Relaxed structures from a DFT study of an O vacancy near the interface of amorphous Al2O3 on amorphous SiO2

They can include metastable forms and reference structures, such as a clean host or a free molecule. Learned potentials proposed many of the starting structures, and made any amorphous part.

A periodic cell (Al52O147Si35, charge +2), relaxed in r2SCAN:
234
Lattice="11 0 0 0 11 0 0 0 24.3453" pbc="T T T"
Al 5.383 0.972 0.15
Al 2.426 8.293 0.076
Al 2.541 2.896 0.206
O 2.916 6.29 0.284
Si 7.141 7.374 0.264
O 1.105 1.92 0.403
O 4.229 8.632 0.373
Si 8.938 5.115 0.461
O 4.124 2.153 0.564
Al 6.045 4.791 0.628
O 2.414 10.214 0.58
Al 0.936 0.164 0.69
Al 10.57 2.777 0.842
O 9.468 1.519 1.142
O 7.694 4.306 1.218
O 6.101 6.514 1.239
Al 9.866 7.711 1.261
O 8.11 8.272 1.26
Al 3.864 9.963 1.587
O 9.565 5.985 1.728
O 5.152 0.158 1.769
O 1.902 7.931 1.75
O 2.675 3.681 1.861
Al 2.434 6.26 2.027
O 5.474 4.108 2.149
Al 4.219 2.93 2.222
O 10.975 3.508 2.414
Al 8.512 1.232 2.502
O 0.669 10.832 2.451
O 10.536 8.527 2.612
Al 7.414 9.063 2.808
O 7.509 10.806 2.787
Al 1.287 9.155 2.876
Al 7.159 4.069 3.034
Al 5.478 6.749 2.971
O 5.8 8.451 2.994
O 7.111 2.231 3.144
Al 10.38 5.089 3.053
O 1.232 5.502 3.073
O 3.079 9.855 3.165
Al 5.956 0.814 3.274
Al 1.548 3.671 3.298
O 3.738 6.384 3.305
O 4.448 1.959 3.675
Al 0.343 0.864 3.814
O 8.798 4.215 3.82
O 9.644 1.385 3.882
O 1.658 1.99 4.008
O 6.459 5.6 4.008
O 8.381 8.357 4.07
O 10.141 6.277 4.333
Al 10.201 8.011 4.326
O 1.022 8.47 4.527
O 2.825 4.026 4.563
Al 3.868 10.272 4.648
O 5.546 10.838 4.748
Al 3.114 5.704 4.911
Al 3.226 2.291 5.034
Al 9.403 2.632 5.12
O 10.852 3.664 5.23
O 0.249 10.86 5.317
Al 9.242 5.242 5.42
O 3.022 0.491 5.625
O 3.58 8.795 5.603
Al 6.306 5.931 5.814
Al 7.916 8.329 5.786
O 4.474 5.692 5.99
Al 1.897 8.278 5.992
O 7.975 10.173 5.971
O 6.164 7.74 6.075
O 9.806 8.426 6.136
O 8.529 3.763 6.215
O 8.133 6.462 6.165
Al 9.661 10.637 6.22
Al 6.497 0.078 6.268
O 2.061 6.588 6.363
Al 1.551 0.085 6.485
O 9.582 1.446 6.522
O 6.621 1.679 6.778
O 3.696 2.85 6.803
Al 4.801 8.525 6.793
Al 0.004 4.006 6.927
O 10.449 5.634 6.899
O 6.247 4.593 7.064
Al 7.266 3.173 7.235
O 1.685 9.5 7.326
O 1.643 4.136 7.436
Al 4.508 4.438 7.399
O 5.758 9.926 7.374
Al 9.53 6.988 7.502
O 1.24 1.427 7.555
O 10.19 10.596 7.924
Al 1.916 5.75 7.997
Al 10.485 1.41 8.146
Al 2.416 2.684 8.06
O 8.404 8.332 8.32
O 10.27 3.219 8.357
O 3.964 8.679 8.428
O 3.581 5.678 8.523
O 10.832 7.747 8.68
O 8.71 5.895 8.849
Al 9.833 9.222 8.903
O 7.638 3.362 9.006
Al 2.414 9.361 8.962
Al 5.468 9.452 9.039
O 4.703 3.657 9.116
Al 9.168 4.24 9.307
Al 7.737 7.21 9.507
O 1.152 5.521 9.688
O 5.271 0.019 9.783
O 1.98 2.769 9.783
O 6.186 8.056 9.814
Al 6.229 3.765 9.941
O 2.5 10.89 9.864
O 10.826 1.054 9.968
Al 4.109 5.176 10.175
Al 0.442 7.061 10.207
O 1.925 8.127 10.214
O 8.155 0.788 10.344
O 9.736 9.761 10.53
O 5.908 5.377 10.553
Al 1.57 1.293 10.693
Al 6.515 0.832 10.763
Si 9.616 0.319 10.854
O 9.709 4.263 10.95
Al 1.368 4.068 11.033
O 4.053 6.753 11.14
Al 4.005 10.837 11.104
O 6.091 2.514 11.217
O 7.852 6.987 11.236
Al 5.921 7.055 11.396
O 3.216 4.226 11.525
O 10.406 7.44 11.483
Si 2.973 7.904 11.528
O 3.826 9.223 11.591
O 3.01 0.95 12.028
O 0.831 2.401 11.996
O 5.682 0.061 12.104
O 0.893 5.153 12.338
Si 9.072 7.258 12.323
O 9.87 0.765 12.382
O 7.574 4.106 12.462
Si 9.169 4.435 12.478
Si 6.42 3.081 12.781
O 2.051 7.497 12.761
O 5.997 7.849 12.933
Si 10.66 1.995 13.12
Si 3.539 4.066 13.171
O 9.221 5.883 13.159
O 5.146 3.903 13.294
O 8.553 8.444 13.28
O 9.807 3.311 13.406
Si 1.562 6.087 13.465
O 6.829 1.775 13.64
Si 5.99 0.362 13.684
Si 3.113 1.147 13.683
O 2.894 2.74 13.848
O 2.954 5.347 13.937
Si 7.052 8.515 13.956
O 4.542 0.698 14.285
O 6.764 10.111 14.272
O 2.062 0.162 14.374
O 10.988 1.509 14.604
O 0.577 6.419 14.67
O 7.058 7.766 15.362
Si 0.941 0.558 15.497
O 0.197 10.3 16.116
Si 10.953 6.49 16.166
O 9.774 5.405 16.42
O 10.308 7.951 16.433
O 1.672 1.372 16.652
Si 6.861 7.821 16.967
O 1.159 6.228 17.191
O 5.401 7.221 17.288
Si 10.657 9.29 17.268
O 7.046 9.395 17.421
O 8.132 1.158 17.626
O 1.615 3.708 17.645
O 7.816 6.706 17.629
Si 8.855 5.484 17.772
O 3.161 8.19 17.918
Si 1.784 2.168 18.042
O 8.202 3.984 17.956
O 9.428 9.946 18.059
Si 7.952 10.573 18.145
Si 1.848 5.194 18.214
O 3.423 5.578 18.23
Si 4.198 7.007 18.311
O 0.7 8.933 18.43
Si 8.003 2.5 18.609
O 3.238 1.924 18.714
O 9.792 6.01 18.989
Si 2.198 8.924 18.976
O 0.687 1.615 19.121
O 2.677 10.435 19.13
O 6.519 2.294 19.256
O 7.306 10.784 19.628
O 1.153 5.238 19.686
Si 3.315 0.733 19.817
O 9.049 2.392 19.863
O 4.673 7.166 19.868
O 4.818 0.425 20.199
Si 6.323 0.966 20.187
Si 10.706 5.691 20.289
O 2.325 8.11 20.376
Si 0.763 1.301 20.732
O 2.351 1.129 21.081
O 9.771 4.646 21.087
Si 3.646 7.489 21.085
O 10.912 0.02 21.207
Si 9.606 3.077 21.234
O 0.015 6.776 21.413
O 0.1 2.523 21.549
O 6.595 1.354 21.709
O 3.367 6.188 21.996
O 4.319 8.606 22.047
O 9.913 8.895 22.174
O 8.614 2.775 22.475
Si 10.09 10.456 22.502
Si 0.017 7.8 22.644
O 8.647 0.152 22.714
Si 7.73 1.469 22.841
O 1.525 8.277 22.978
O 2.514 4.044 23.311
Si 3.457 5.335 23.356
Si 5.071 9.102 23.351
O 5.137 10.674 23.419
O 6.484 8.31 23.515
O 4.99 4.882 23.66
O 8.004 6.161 23.932
O 10.864 10.53 23.901
O 10.488 7.274 24.091
O 6.924 1.683 24.234
O 10.05 4.156 24.25

A periodic cell (Al52O147Si35, charge +2), relaxed in r2SCAN:
234
Lattice="11 0 0 0 11 0 0 0 24.3453" pbc="T T T"
Al 2.358 8.326 0.038
Al 5.376 0.936 0.116
Al 2.494 2.828 0.138
O 2.859 6.277 0.187
Si 7.111 7.318 0.251
O 1.039 1.882 0.412
Si 8.902 5.064 0.419
O 4.161 8.656 0.352
O 4.065 2.064 0.501
Al 5.997 4.712 0.573
O 2.315 10.218 0.631
Al 0.816 0.149 0.802
Al 10.512 2.721 0.893
O 7.656 4.267 1.163
O 6.051 6.444 1.181
Al 9.842 7.684 1.202
O 9.467 1.438 1.278
O 8.075 8.205 1.264
O 9.574 5.955 1.644
Al 3.797 9.97 1.586
O 5.131 0.122 1.74
O 1.843 7.902 1.698
O 2.656 3.611 1.788
Al 2.384 6.228 1.922
O 5.444 3.994 2.075
Al 4.184 2.826 2.171
O 10.921 3.461 2.456
Al 8.5 1.15 2.637
O 10.502 8.421 2.6
O 0.569 10.776 2.561
Al 7.416 8.972 2.849
O 7.477 10.719 2.824
Al 5.428 6.667 2.905
Al 1.236 9.11 2.86
Al 7.136 3.998 2.985
Al 10.328 5.072 2.998
O 1.232 5.444 3.015
O 5.814 8.342 3.023
O 7.075 2.165 3.13
Al 1.538 3.562 3.194
O 3.687 6.322 3.172
O 3.059 9.788 3.177
Al 5.924 0.751 3.269
O 4.408 1.889 3.66
O 8.752 4.298 3.711
O 1.661 1.862 3.89
O 6.371 5.51 3.928
Al 0.278 0.783 3.99
O 9.531 1.187 4.084
O 8.396 8.268 4.122
Al 10.2 7.888 4.324
O 10.172 6.156 4.365
O 2.713 3.932 4.521
O 0.969 8.473 4.514
Al 2.967 5.644 4.731
Al 3.85 10.192 4.671
O 5.539 10.72 4.714
Al 3.141 2.216 4.997
Al 9.094 5.063 5.335
O 0.192 10.758 5.533
O 2.986 0.429 5.643
Al 9.381 2.059 5.608
O 10.926 2.851 5.606
O 3.565 8.719 5.639
Al 6.185 5.836 5.72
O 4.37 5.602 5.773
Al 7.885 8.077 5.816
Al 1.876 8.207 5.946
O 8.453 3.478 6.139
O 7.993 6.253 6.06
O 1.923 6.473 6.099
O 6.103 7.612 6.209
O 9.846 8.189 6.246
O 7.982 9.867 6.179
Al 6.54 10.895 6.209
O 6.622 1.534 6.59
Al 9.713 10.116 6.62
Al 1.573 10.998 6.584
O 10.3 5.304 6.721
O 3.56 2.841 6.819
Al 4.745 8.446 6.89
O 9.426 0.922 6.98
O 6.08 4.486 6.981
Al 7.084 3.064 7.13
Al 10.923 3.742 7.054
Al 4.314 4.51 7.248
O 5.659 9.916 7.348
O 1.692 9.363 7.362
O 1.512 4.108 7.636
Al 9.746 6.714 7.627
O 1.242 1.244 7.771
Al 1.738 5.842 7.814
Al 2.35 2.636 8.151
O 3.499 5.934 8.2
Al 10.503 1.091 8.413
O 10.313 10.144 8.381
O 10.175 2.934 8.485
O 3.961 8.712 8.535
O 0.376 6.839 8.564
O 8.723 7.96 8.575
O 8.731 5.566 8.775
O 7.357 3.215 8.929
Al 2.379 9.284 9.026
Al 5.468 9.564 9.042
O 4.431 3.896 9.139
Al 8.984 3.915 9.331
Al 7.599 6.806 9.405
Al 9.694 9 9.594
O 5.282 0.18 9.749
O 6.291 8.193 9.711
Al 6.039 3.97 9.816
O 2.014 2.611 9.91
O 1.813 5.282 9.902
Al 3.642 5.354 9.922
O 2.479 10.797 9.97
O 6.223 5.674 10.096
O 10.816 0.892 10.252
O 1.963 8.043 10.34
Al 0.718 6.662 10.389
O 8.159 1.24 10.557
Al 6.461 1.139 10.721
Al 1.561 1.185 10.843
O 10.327 7.702 10.935
O 9.159 9.942 10.925
O 9.543 4.114 10.963
Si 9.455 0.489 11.146
O 4.132 6.701 11.088
O 7.88 7.061 11.145
Al 4.033 10.872 11.105
Al 1.571 3.943 11.157
Al 5.98 7.22 11.245
O 6.02 2.839 11.251
O 4.029 9.202 11.494
Si 3.118 7.917 11.556
O 3.262 4.132 11.717
O 5.651 0.289 12.05
O 2.948 0.835 12.141
O 0.87 2.491 12.137
O 0.935 5.579 12.058
Si 9.124 7.41 12.097
Si 9.15 4.526 12.474
O 9.812 0.968 12.64
O 7.562 4.33 12.716
O 6.079 7.941 12.826
Si 6.38 3.285 12.855
O 9.488 6.045 12.853
O 2.313 7.596 12.904
O 8.667 8.472 13.209
Si 10.687 2.183 13.287
Si 3.543 4.035 13.325
O 9.914 3.565 13.5
O 5.149 4.09 13.493
Si 1.573 6.23 13.453
Si 6.021 0.449 13.636
O 6.753 1.918 13.644
Si 3.14 1.058 13.791
Si 7.144 8.599 13.844
O 3.028 2.652 13.997
O 2.721 5.232 14.024
O 6.916 10.218 14.085
O 4.571 0.533 14.324
O 2.031 0.16 14.503
O 0.501 6.579 14.571
O 0.081 1.729 14.761
O 7.081 7.882 15.268
Si 0.93 0.643 15.611
Si 10.908 6.577 16.096
O 0.078 10.418 16.151
O 9.737 5.477 16.327
O 10.274 8.029 16.417
O 1.698 1.353 16.802
Si 6.857 7.899 16.874
O 1.144 6.268 17.065
O 5.38 7.342 17.198
Si 10.626 9.347 17.289
O 7.068 9.463 17.343
O 7.769 6.738 17.526
O 8.156 1.194 17.612
O 1.659 3.766 17.627
Si 8.821 5.529 17.691
O 8.194 4.019 17.897
O 3.206 8.373 17.926
Si 1.801 2.252 18.129
Si 1.841 5.284 18.136
O 3.4 5.72 18.133
O 9.415 9.957 18.14
Si 7.95 10.614 18.132
Si 4.201 7.133 18.257
O 0.715 8.963 18.393
Si 7.996 2.543 18.582
O 3.25 2.005 18.802
O 9.758 6.07 18.898
Si 2.189 9.005 19.005
O 0.698 1.764 19.231
O 6.504 2.318 19.211
O 2.555 10.531 19.285
O 1.129 5.352 19.596
O 7.268 10.809 19.594
O 9.029 2.458 19.846
O 4.686 7.204 19.818
Si 3.292 0.814 19.907
O 4.799 0.433 20.192
Si 6.297 0.996 20.153
Si 10.677 5.781 20.205
O 2.326 8.101 20.341
Si 0.776 1.41 20.836
O 9.774 4.722 21.015
Si 3.644 7.465 21.045
O 2.374 1.287 21.182
Si 9.554 3.167 21.221
O 0.014 0.078 21.316
O 10.957 6.89 21.309
O 0.012 2.584 21.635
O 6.568 1.382 21.671
O 3.346 6.137 21.91
O 4.296 8.559 22.043
O 9.863 8.982 22.143
O 8.483 2.933 22.414
Si 10.091 10.52 22.546
Si 10.967 7.868 22.583
O 8.698 0.324 22.684
Si 7.69 1.571 22.8
O 1.48 8.331 22.922
O 2.471 4 23.259
Si 3.413 5.296 23.289
Si 5.047 9.074 23.342
O 5.156 10.646 23.37
O 6.45 8.272 23.52
O 4.941 4.836 23.604
O 7.99 6.13 23.891
O 10.447 7.296 24.011
O 10.771 10.477 23.998
O 6.877 1.733 24.191
O 10.013 4.072 24.254

A periodic cell (Al52O147Si35), relaxed in r2SCAN:
234
Lattice="11 0 0 0 11 0 0 0 24.3453" pbc="T T T"
Al 2.388 8.389 0.027
Al 5.339 0.981 0.144
Al 2.501 2.913 0.141
O 2.872 6.331 0.183
Si 7.123 7.406 0.226
O 1.052 1.949 0.35
O 4.195 8.673 0.343
Si 8.894 5.141 0.39
O 4.068 2.151 0.513
Al 5.993 4.805 0.576
O 2.395 10.274 0.568
Al 0.899 0.205 0.712
Al 10.516 2.8 0.815
O 9.417 1.542 1.124
O 7.646 4.335 1.12
O 6.067 6.534 1.161
Al 9.837 7.751 1.216
O 8.082 8.307 1.222
O 9.537 6.027 1.626
Al 3.841 9.981 1.601
O 1.867 7.986 1.68
O 5.128 0.179 1.752
O 2.64 3.712 1.765
Al 2.382 6.302 1.924
O 5.432 4.098 2.068
Al 4.165 2.94 2.185
O 10.921 3.538 2.366
Al 8.489 1.273 2.519
O 0.615 10.86 2.453
O 10.504 8.538 2.572
Al 7.399 9.097 2.802
Al 1.244 9.188 2.842
O 7.483 10.839 2.772
O 1.184 5.529 2.943
Al 5.436 6.779 2.9
O 5.782 8.476 2.914
Al 7.125 4.106 2.988
Al 10.318 5.138 2.97
O 7.074 2.269 3.097
Al 1.508 3.681 3.193
O 3.693 6.421 3.168
O 3.05 9.883 3.159
Al 5.925 0.853 3.278
O 4.416 1.985 3.64
O 8.763 4.36 3.666
Al 0.311 0.877 3.862
O 9.604 1.396 3.892
O 1.655 1.992 3.866
O 6.365 5.612 3.908
O 8.372 8.389 4.054
O 10.144 6.274 4.286
Al 10.188 8.002 4.311
O 2.758 4.056 4.442
O 0.975 8.538 4.472
Al 3.84 10.31 4.662
O 5.534 10.845 4.729
Al 3.059 5.739 4.766
Al 3.15 2.332 4.996
Al 9.41 2.437 5.31
Al 9.113 5.211 5.319
O 10.885 3.373 5.354
O 0.197 10.925 5.388
O 3.597 8.797 5.547
O 2.967 0.546 5.586
O 4.42 5.668 5.825
Al 6.223 5.931 5.754
Al 7.882 8.215 5.766
Al 1.902 8.341 5.907
O 8.348 3.659 6.013
O 7.979 6.395 5.97
O 2.037 6.596 6.09
O 6.085 7.733 6.136
O 9.82 8.336 6.146
O 7.941 10.044 6.078
Al 6.472 0.009 6.293
Al 9.643 10.484 6.399
Al 1.535 0.149 6.547
O 9.438 1.312 6.655
O 3.563 2.94 6.713
O 10.285 5.496 6.687
O 6.517 1.629 6.766
Al 4.695 8.509 6.864
Al 0.016 3.969 6.976
O 6.136 4.576 7.015
Al 7.149 3.149 7.167
O 1.707 9.524 7.211
Al 4.394 4.512 7.291
O 5.663 9.922 7.398
Al 9.897 6.919 7.615
O 1.253 1.496 7.653
O 1.59 4.238 7.654
Al 1.955 5.938 7.791
O 10.194 10.604 8.059
Al 10.463 1.385 8.238
Al 2.501 2.788 8.229
O 10.141 3.191 8.34
O 3.627 5.858 8.352
O 0.557 6.8 8.479
O 3.832 8.694 8.486
O 9.126 8.233 8.611
O 8.731 5.83 8.755
O 7.422 3.359 8.966
O 4.34 3.626 9.035
Al 1.984 9.316 9.119
Al 5.365 9.409 9.057
Al 9.007 4.17 9.307
Al 10.393 9.359 9.314
Al 7.969 7.271 9.476
O 6.34 8.06 9.7
Al 5.927 3.718 9.85
O 5.222 10.963 9.842
O 1.981 2.678 9.948
O 10.768 1.047 10.094
O 2.498 10.824 10.055
Al 3.801 5.331 10.167
O 1.884 5.373 10.245
Al 0.816 6.822 10.266
O 5.734 5.329 10.426
O 8.115 1.01 10.454
O 2.107 8.024 10.462
O 9.476 9.823 10.747
Al 6.458 0.846 10.767
Al 1.538 1.193 10.78
O 9.684 4.184 10.912
Si 9.504 0.385 10.987
O 5.944 2.529 11.223
O 7.907 6.844 11.173
O 10.461 7.26 11.234
Al 3.974 10.754 11.206
Al 1.628 3.9 11.325
O 4.16 6.789 11.282
Al 6.004 6.961 11.291
O 3.394 4.068 11.804
Si 3.067 7.885 11.779
O 3.799 9.254 12.008
O 5.743 10.998 12.116
O 3.127 0.947 12.176
O 0.9 2.265 12.166
Si 9.179 7.153 12.196
O 7.587 4.078 12.425
Si 9.189 4.36 12.442
O 9.807 0.777 12.524
O 0.96 4.908 12.629
Si 6.44 3.052 12.768
O 6.154 7.797 12.837
O 2.131 7.327 12.954
O 9.328 5.82 13.092
Si 10.665 1.961 13.224
O 8.712 8.33 13.204
O 9.799 3.279 13.446
Si 3.683 3.975 13.418
O 5.294 3.859 13.544
O 6.905 1.724 13.576
Si 1.647 5.929 13.65
Si 6.107 0.289 13.666
Si 3.253 1.063 13.808
Si 7.205 8.456 13.854
O 3.063 2.639 14.115
O 3.035 5.231 14.2
O 6.961 10.056 14.2
O 4.688 0.552 14.381
O 2.161 0.126 14.524
O 0.018 1.492 14.713
O 0.608 6.359 14.79
O 7.148 7.739 15.302
Si 0.994 0.546 15.567
Si 10.923 6.49 16.226
O 0.243 10.272 16.162
O 9.748 5.398 16.475
O 10.253 7.949 16.47
O 1.654 1.36 16.768
Si 6.867 7.835 16.883
O 5.372 7.296 17.199
O 1.097 6.292 17.307
Si 10.643 9.286 17.287
O 7.061 9.41 17.352
O 8.123 1.177 17.632
O 1.694 3.763 17.649
O 7.755 6.71 17.635
Si 8.805 5.501 17.799
O 3.179 8.328 17.907
O 8.149 4.002 17.995
Si 1.801 2.23 18.093
O 9.423 9.974 18.072
Si 7.939 10.58 18.113
Si 1.844 5.245 18.259
O 3.401 5.698 18.263
Si 4.202 7.119 18.269
O 0.667 8.915 18.465
Si 7.974 2.507 18.623
O 3.249 1.957 18.774
O 9.739 6.038 19.016
Si 2.168 8.966 18.988
O 0.695 1.762 19.202
O 2.554 10.494 19.239
O 6.485 2.275 19.254
O 7.264 10.761 19.589
O 1.113 5.208 19.717
O 4.72 7.271 19.817
Si 3.285 0.769 19.877
O 9.02 2.412 19.881
O 4.787 0.389 20.199
Si 6.293 0.937 20.172
Si 10.673 5.711 20.299
O 2.33 8.085 20.337
Si 0.765 1.39 20.795
Si 3.671 7.509 21.042
O 2.358 1.232 21.15
O 9.729 4.68 21.102
O 10.952 0.073 21.228
Si 9.551 3.114 21.258
O 10.997 6.816 21.393
O 0.034 2.562 21.629
O 6.576 1.322 21.686
O 3.386 6.182 21.904
O 4.3 8.624 22.027
O 9.906 8.956 22.117
O 8.511 2.837 22.459
Si 10.097 10.503 22.502
Si 0.013 7.867 22.604
O 8.665 0.222 22.69
Si 7.689 1.494 22.833
O 1.523 8.358 22.903
O 2.489 4.058 23.234
Si 3.428 5.354 23.289
Si 5.047 9.134 23.334
O 5.107 10.706 23.377
O 6.464 8.353 23.481
O 4.958 4.896 23.591
O 8.002 6.223 23.858
O 10.846 10.533 23.913
O 10.5 7.359 24.05
O 6.874 1.694 24.21
O 10.009 4.171 24.192

A periodic cell (Al52O147Si35, charge +1, net moment 1 μB), relaxed in r2SCAN:
234
Lattice="11 0 0 0 11 0 0 0 24.3453" pbc="T T T"
Al 2.447 8.382 0.029
Al 5.419 0.965 0.141
Al 2.582 2.884 0.122
O 2.922 6.331 0.182
Si 7.203 7.403 0.232
O 4.256 8.662 0.348
O 1.121 1.939 0.362
Si 8.977 5.143 0.427
O 4.157 2.141 0.514
Al 6.075 4.802 0.601
O 2.458 10.272 0.569
Al 0.959 0.194 0.714
Al 10.593 2.798 0.838
O 9.508 1.535 1.183
O 7.731 4.335 1.165
O 6.16 6.533 1.185
Al 9.913 7.752 1.238
O 8.159 8.312 1.231
Al 3.903 9.972 1.594
O 5.207 0.151 1.747
O 2.713 3.685 1.743
O 9.61 6.03 1.677
O 1.927 7.991 1.694
Al 2.461 6.314 1.917
O 5.515 4.107 2.107
Al 4.247 2.944 2.178
O 10.994 3.54 2.396
O 0.691 10.856 2.47
Al 8.555 1.274 2.557
O 10.574 8.526 2.612
Al 7.474 9.087 2.808
O 7.559 10.832 2.806
O 1.276 5.529 2.944
Al 5.543 6.776 2.91
O 5.856 8.476 2.944
Al 1.314 9.176 2.881
Al 7.222 4.105 3.017
Al 10.403 5.14 3.014
O 7.139 2.263 3.138
O 3.801 6.417 3.137
Al 1.605 3.692 3.162
O 3.115 9.861 3.162
Al 5.984 0.833 3.267
O 4.462 1.942 3.613
O 8.852 4.346 3.74
Al 0.361 0.881 3.852
O 9.663 1.415 3.95
O 6.497 5.625 3.946
O 1.657 2.037 3.954
O 8.421 8.332 4.061
Al 10.249 7.997 4.337
O 2.91 4.034 4.365
O 10.27 6.26 4.373
O 1.029 8.564 4.537
Al 3.188 5.711 4.706
Al 3.886 10.293 4.661
O 5.574 10.839 4.734
Al 3.222 2.323 4.97
Al 9.45 2.471 5.353
O 10.818 3.573 5.433
Al 9.322 5.146 5.406
O 0.273 10.934 5.384
O 3.033 0.535 5.588
O 3.617 8.814 5.61
O 4.532 5.658 5.808
Al 6.353 5.908 5.77
Al 7.945 8.291 5.784
O 2.123 6.512 5.954
Al 1.927 8.27 5.987
O 8.005 10.136 5.984
O 8.391 3.676 6.108
O 8.175 6.413 6.116
O 6.193 7.709 6.084
O 9.835 8.442 6.143
Al 6.526 0.042 6.263
Al 9.722 10.489 6.32
Al 1.601 0.176 6.532
O 9.541 1.308 6.685
O 3.611 2.939 6.668
O 6.552 1.638 6.801
Al 4.822 8.497 6.804
O 10.429 5.585 6.917
Al 0.092 4.01 7.099
O 6.202 4.605 7.087
Al 7.175 3.15 7.225
Al 4.444 4.496 7.252
O 1.719 9.559 7.295
O 5.792 9.893 7.373
Al 9.495 6.896 7.546
O 1.294 1.516 7.636
O 1.697 4.288 7.661
Al 2.079 6.023 7.721
O 10.264 10.488 8.027
Al 10.527 1.354 8.24
Al 2.587 2.815 8.229
O 8.372 8.259 8.309
O 10.174 3.178 8.399
O 3.722 5.815 8.355
O 3.97 8.697 8.442
O 8.592 5.789 8.813
O 10.736 7.622 8.773
Al 2.38 9.318 8.941
O 7.409 3.327 9.035
O 4.317 3.533 8.984
Al 9.798 9.122 8.985
Al 5.476 9.442 9.033
Al 8.997 4.138 9.346
Al 7.672 7.135 9.485
Al 5.866 3.724 9.844
O 6.164 8.04 9.829
O 5.225 10.991 9.78
O 1.894 2.733 9.906
O 2.488 10.844 9.903
O 10.789 0.969 10.054
O 1.626 5.518 10.107
Al 3.698 5.357 10.155
Al 0.557 6.962 10.213
O 1.849 8.24 10.309
O 8.121 0.838 10.423
O 5.605 5.329 10.465
O 9.565 9.689 10.588
Al 6.456 0.845 10.744
Al 1.541 1.23 10.755
Si 9.547 0.252 10.919
O 9.726 4.207 10.927
Al 3.963 10.795 11.132
O 5.874 2.494 11.174
Al 1.405 3.981 11.214
O 7.775 6.819 11.204
O 3.954 6.872 11.157
Al 5.822 6.978 11.357
O 10.373 7.245 11.418
O 3.231 4.196 11.648
Si 2.856 7.973 11.637
O 3.658 9.297 11.888
O 3.034 0.98 12.046
O 5.668 0 12.07
O 0.8 2.267 12.118
O 7.531 4.029 12.28
Si 9.033 7.116 12.259
Si 9.128 4.332 12.437
O 9.833 0.623 12.462
O 0.829 4.915 12.599
Si 6.358 3.063 12.704
O 1.913 7.383 12.777
O 5.974 7.783 12.899
Si 10.588 1.886 13.179
O 9.158 5.769 13.151
O 8.541 8.336 13.197
Si 3.572 4.071 13.265
O 9.658 3.167 13.385
O 5.187 3.927 13.373
O 6.801 1.745 13.54
Si 5.991 0.314 13.634
Si 1.519 5.992 13.559
Si 3.133 1.141 13.696
O 2.954 2.727 13.941
Si 7.054 8.461 13.886
O 2.963 5.347 14.039
O 6.798 10.068 14.2
O 4.556 0.633 14.282
O 2.049 0.191 14.393
O 10.903 1.46 14.691
O 0.546 6.419 14.746
O 7.083 7.759 15.326
Si 0.94 0.557 15.529
Si 10.916 6.506 16.221
O 0.268 10.264 16.167
O 9.745 5.413 16.471
O 10.257 7.961 16.493
O 1.655 1.395 16.679
Si 6.857 7.85 16.92
O 5.371 7.293 17.219
O 1.124 6.272 17.253
Si 10.656 9.296 17.309
O 7.066 9.424 17.375
O 8.122 1.193 17.632
O 1.683 3.749 17.641
O 7.765 6.728 17.642
Si 8.814 5.518 17.807
O 3.163 8.289 17.909
Si 1.808 2.208 18.049
O 8.162 4.02 18.001
O 9.436 10.001 18.074
Si 7.95 10.6 18.128
Si 1.848 5.234 18.238
O 3.41 5.668 18.255
Si 4.198 7.094 18.279
O 0.675 8.923 18.49
Si 7.988 2.524 18.627
O 3.263 1.929 18.709
O 9.755 6.064 19.015
Si 2.184 8.954 19.002
O 0.711 1.701 19.152
O 2.61 10.474 19.22
O 6.506 2.301 19.274
O 7.289 10.785 19.608
O 1.12 5.222 19.694
Si 3.315 0.77 19.845
O 4.73 7.253 19.818
O 9.046 2.418 19.873
O 4.814 0.423 20.211
Si 6.321 0.963 20.191
Si 10.688 5.722 20.296
O 2.356 8.089 20.36
Si 0.791 1.383 20.76
O 2.384 1.239 21.108
O 9.739 4.691 21.094
Si 3.701 7.505 21.052
O 10.98 0.081 21.243
Si 9.592 3.121 21.242
O 0.035 6.804 21.409
O 0.09 2.587 21.57
O 6.618 1.344 21.706
O 3.437 6.174 21.916
O 4.351 8.613 22.035
O 9.955 8.945 22.14
O 8.593 2.82 22.473
Si 10.138 10.495 22.516
Si 0.062 7.856 22.618
O 8.7 0.201 22.709
Si 7.748 1.49 22.84
O 1.57 8.354 22.914
O 2.566 4.043 23.232
Si 3.493 5.347 23.297
Si 5.111 9.117 23.334
O 5.184 10.688 23.379
O 6.527 8.333 23.486
O 5.022 4.903 23.629
O 8.083 6.211 23.885
O 10.889 10.528 23.931
O 10.563 7.343 24.072
O 6.953 1.691 24.232
O 10.087 4.171 24.225
